Relaxed crystal structures

CdSc2O4 (Fd-3m), relaxed in LDA:
{"group": "Fd-3m", "origin": 2, "cell": {"a": 8.862}, "sites": [["Cd", "8a", 0.125, 0.125, 0.125], ["Sc", "16d", 0.5, 0.5, 0.5], ["O", "32e", 0.2652, 0.2652, 0.2652]]}

Sc5Ga7O18 (P31m), relaxed in r2SCAN:
{"group": "P31m", "cell": {"a": 5.67, "c": 11.614}, "sites": [["Ga", "1a", 0, 0, 0.278], ["Sc", "1a", 0, 0, 0.7911], ["Sc", "2b", "1/3", "2/3", 0.2575], ["Sc", "2b", "1/3", "2/3", 0.7571], ["Ga", "3c", 0.333, 0, 0.0208], ["Ga", "3c", 0.6704, 0, 0.5186], ["O", "3c", 0.3018, 0, 0.1876], ["O", "3c", 0.6853, 0, 0.6878], ["O", "3c", 0.6672, 0, 0.3522], ["O", "3c", 0.3581, 0, 0.8571], ["O", "1a", 0, 0, 0.5121], ["O", "1a", 0, 0, 0.9962], ["O", "2b", "1/3", "2/3", 0.0427], ["O", "2b", "1/3", "2/3", 0.5321]]}
